Relaxed surfaces of Pb12O17 (P2/m)

Miller indices refer to the conventional cell with roughly a = 8.4 Å, b = 6.7 Å, c = 18.2 Å, beta = 90.5°. A slab's termination, or an adsorbate's site, needn't be the most stable one. Unless it was free, the lattice is the bulk crystal's, which may come from another functional.

A (120) slab (136 O and 96 Pb atoms), relaxed in r2SCAN with the first 86 atoms held:
232
Lattice="18.0263 0 0 0.0405 18.3498 0 0 0 26.8163" pbc="T T F"
O 7.137 10.741 11.307
O 16.153 10.741 11.313
O 15.796 1.752 11.371
O 11.396 5.319 11.404
Pb 11.423 7.649 11.396
O 11.425 14.537 11.401
Pb 11.514 17.019 11.368
Pb 2.071 1.44 11.526
O 6.833 1.752 11.497
O 2.029 5.621 11.546
Pb 2.254 10.804 11.461
O 2.072 15.106 11.537
Pb 14.771 9.172 11.837
Pb 5.782 18.347 11.847
Pb 5.773 9.172 11.876
Pb 14.803 18.347 11.866
O 0.446 3.238 12.176
O 0.488 12.723 12.167
O 13.711 16.592 12.216
Pb 0.447 16.905 12.187
Pb 9.029 1.326 12.346
O 9.119 3.807 12.312
Pb 0.264 7.54 12.252
Pb 9.121 10.695 12.317
O 9.148 13.025 12.309
O 4.748 16.592 12.342
O 4.391 7.604 12.4
O 13.407 7.604 12.407
O 3.227 12.254 12.841
O 3.124 2.819 12.877
O 12.156 2.819 12.926
Pb 7.57 5.945 12.932
O 12.261 12.254 12.896
Pb 7.584 15.383 12.935
O 7.607 17.656 12.928
Pb 16.345 3.11 13.025
O 7.481 8.305 12.97
Pb 16.375 12.157 13.021
O 16.495 17.438 12.978
O 16.166 7.995 13.1
O 1.785 18.346 13.123
Pb 1.869 4.488 13.418
Pb 10.875 4.488 13.4
Pb 1.894 13.853 13.416
Pb 10.9 13.853 13.398
O 14.63 10.347 13.716
O 11.025 18.345 13.693
O 14.301 0.903 13.839
Pb 14.421 6.185 13.796
O 5.288 10.037 13.846
Pb 14.451 15.232 13.791
O 5.162 0.686 13.889
Pb 5.185 2.959 13.882
O 0.508 6.088 13.921
Pb 5.2 12.397 13.884
O 0.613 15.523 13.891
O 9.645 15.523 13.939
O 9.543 6.088 13.975
O 8.378 10.738 14.417
O 17.389 10.738 14.41
O 8.021 1.749 14.474
O 3.622 5.317 14.508
Pb 3.648 7.647 14.499
O 3.65 14.535 14.504
Pb 3.74 17.016 14.471
Pb 12.322 1.437 14.629
O 17.084 1.749 14.6
O 12.281 5.619 14.649
Pb 12.505 10.801 14.564
O 12.324 15.103 14.64
Pb 6.996 9.169 14.94
Pb 16.025 9.169 14.979
Pb 7.028 18.344 14.969
Pb 16.033 18.344 14.95
O 10.697 3.236 15.279
O 10.74 12.72 15.27
O 5.937 16.59 15.319
Pb 10.699 16.902 15.291
Pb 1.255 1.323 15.449
O 1.345 3.804 15.415
Pb 10.516 7.538 15.355
Pb 1.346 10.692 15.42
O 1.373 13.022 15.412
O 15 16.589 15.445
O 5.632 7.601 15.51
O 14.643 7.601 15.503
Pb 17.524 14.097 7.137
Pb 17.196 4.496 7.176
Pb 10.894 16.857 7.194
O 3.097 0.27 7.432
O 8.897 18.131 7.539
Pb 11.104 7.187 7.607
Pb 2.989 2.452 7.679
O 6.3 16.41 7.744
O 11.41 0.746 7.764
O 16.431 6.419 7.823
Pb 10.232 11.568 7.795
Pb 3.148 12.072 7.799
O 16.538 15.823 7.814
O 2.575 9.965 7.915
O 5.127 1.93 8.114
O 11.174 9.502 8.2
O 5.249 10.962 8.223
O 1.034 5.251 8.263
Pb 4.874 17.839 8.302
O 14.455 1.863 8.443
O 14.346 11.019 8.446
O 1.266 14.726 8.404
Pb 1.375 17.072 8.485
O 9.646 5.926 8.635
Pb 0.429 7.387 8.577
O 9.674 15.451 8.577
Pb 13.288 0.252 8.801
Pb 9.622 1.373 8.779
Pb 7.113 6.241 8.894
Pb 4.232 9.186 8.874
Pb 13.189 9.424 8.997
O 12.415 16.771 8.951
Pb 16.505 10.773 9.076
O 17.043 13.028 9.145
Pb 8.014 16.786 9.058
Pb 16.529 1.337 9.187
O 8.1 3.058 9.196
O 8.56 12.344 9.163
O 16.841 3.732 9.253
O 2.963 7.449 9.339
O 12.523 7.383 9.305
O 3.445 16.665 9.352
O 11.243 12.532 9.463
Pb 15.461 15.467 9.623
Pb 15.269 6.18 9.68
Pb 5.995 2.635 9.841
O 1.948 2.727 9.76
O 10.838 2.871 9.781
O 15.154 8.469 9.811
Pb 6.396 12.22 9.79
O 15.246 17.756 9.815
O 6.39 18.077 9.808
O 5.725 7.885 9.905
O 2.289 12.349 9.865
O 5.366 4.796 10.001
Pb 0.603 4.365 10.207
Pb 9.668 13.912 10.193
Pb 9.616 4.551 10.286
Pb 0.696 13.834 10.26
O 9.28 18.258 10.257
O 17.528 6.299 10.543
O 0.867 18.273 10.536
Pb 3.981 6.291 10.727
Pb 13.068 12.556 10.749
Pb 4.161 15.129 10.73
O 8.019 15.303 10.714
O 4.163 1.155 10.799
Pb 12.95 3.053 10.787
O 8.094 6.027 10.8
O 4.319 10.223 10.767
O 17.465 15.552 10.85
O 12.86 0.762 10.881
O 12.942 10.096 10.998
O 17.854 8.246 15.818
O 17.936 17.579 15.935
O 13.331 2.79 15.967
O 8.451 8.119 16.049
O 4.676 12.314 16.016
Pb 17.846 15.289 16.029
O 8.607 17.187 16.017
O 4.751 3.039 16.102
Pb 8.608 3.212 16.086
Pb 17.727 5.786 16.067
Pb 8.788 12.05 16.089
O 11.903 0.069 16.281
O 13.268 12.042 16.273
Pb 3.153 13.791 16.53
O 3.489 0.084 16.559
Pb 3.101 4.429 16.623
Pb 12.074 4.507 16.557
Pb 12.167 13.977 16.609
O 7.403 13.545 16.815
O 7.045 10.456 16.911
O 6.38 0.265 17.008
O 15.55 0.586 17.001
O 10.48 5.993 16.951
Pb 6.373 6.122 17.026
O 15.642 9.872 17.006
O 1.931 15.47 17.036
Pb 6.775 15.707 16.975
Pb 15.527 12.161 17.136
O 10.821 15.614 17.056
Pb 15.335 2.875 17.193
O 1.527 5.809 17.354
O 9.324 1.676 17.464
O 9.806 10.893 17.477
O 0.246 10.959 17.511
O 13.955 14.609 17.564
O 4.669 15.284 17.62
Pb 14.266 17.005 17.629
O 13.753 5.313 17.671
O 4.209 5.997 17.654
Pb 14.291 7.568 17.74
Pb 4.756 1.555 17.758
Pb 17.607 8.918 17.819
O 0.354 1.571 17.865
Pb 8.537 9.155 17.942
Pb 5.657 12.1 17.922
Pb 3.147 16.969 18.038
Pb 17.507 18.09 18.015
O 3.095 2.891 18.239
Pb 12.341 10.955 18.239
O 3.123 12.415 18.181
Pb 11.395 1.27 18.331
O 11.503 3.615 18.413
O 16.449 7.323 18.37
O 16.34 16.479 18.373
Pb 7.896 0.502 18.514
O 7.52 7.38 18.593
O 1.596 8.84 18.616
O 11.735 13.091 18.553
O 7.642 16.411 18.703
O 10.194 8.377 18.901
O 14.258 2.518 19.002
Pb 9.622 6.269 19.017
Pb 2.537 6.773 19.021
O 14.364 11.923 18.994
O 6.469 1.931 19.072
Pb 9.78 15.889 19.137
O 1.359 17.595 19.052
Pb 1.666 11.155 19.21
O 3.872 0.211 19.277
O 9.672 18.072 19.384
Pb 1.876 1.484 19.622
Pb 13.6 13.845 19.64
Pb 13.272 4.245 19.679
